Relaxed crystal structures

NiIr5 (Pmmn), relaxed in r2SCAN:
{"group": "Pmmn", "origin": 2, "cell": {"a": 3.79, "b": 8.051, "c": 5.383}, "sites": [["Ni", "2a", 0.25, 0.25, 0.1274], ["Ir", "2a", 0.25, 0.25, 0.622], ["Ir", "4e", 0.25, 0.5814, 0.6261], ["Ir", "4e", 0.25, 0.5849, 0.1213]]}

YCo2NiZn2 (Cmmm), relaxed in r2SCAN:
{"group": "Cmmm", "cell": {"a": 5.158, "b": 8.48, "c": 4.067}, "sites": [["Y", "2a", 0, 0, 0], ["Co", "4i", 0, 0.351, 0], ["Ni", "2c", 0.5, 0, 0.5], ["Zn", "4f", 0.25, 0.25, 0.5]]}

Co15Ni2Pd (P-62m), relaxed in r2SCAN:
{"group": "P-62m", "cell": {"a": 4.331, "c": 12.076}, "sites": [["Pd", "1a", 0, 0, 0], ["Co", "2c", "1/3", "2/3", 0], ["Co", "6i", 0.3399, 0, 0.1713], ["Ni", "2e", 0, 0, 0.3344], ["Co", "4h", "1/3", "2/3", 0.3358], ["Co", "3g", 0.3322, 0, 0.5]]}

Ni5N (I4/m), relaxed in r2SCAN:
{"group": "I4/m", "cell": {"a": 5.696, "c": 3.687}, "sites": [["Ni", "2a", 0, 0, 0], ["Ni", "8h", 0.192, 0.4071, 0], ["N", "2b", 0, 0, 0.5]]}

Co15Ni2Pd (P-31m), relaxed in r2SCAN:
{"group": "P-31m", "cell": {"a": 4.326, "c": 12.235}, "sites": [["Pd", "1a", 0, 0, 0], ["Co", "2c", "1/3", "2/3", 0], ["Co", "6k", 0.3371, 0, 0.1717], ["Co", "6k", 0.6648, 0, 0.3351], ["Co", "1b", 0, 0, 0.5], ["Ni", "2d", "1/3", "2/3", 0.5]]}

Co15Ni2Pd (P-31m), relaxed in r2SCAN:
{"group": "P-31m", "cell": {"a": 6.892, "c": 4.895}, "sites": [["Pd", "1a", 0, 0, 0], ["Ni", "2c", "1/3", "2/3", 0], ["Co", "6k", 0.3437, 0, 0.1882], ["Co", "6k", 0.3308, 0, 0.6829], ["Co", "1b", 0, 0, 0.5], ["Co", "2d", "1/3", "2/3", 0.5]]}
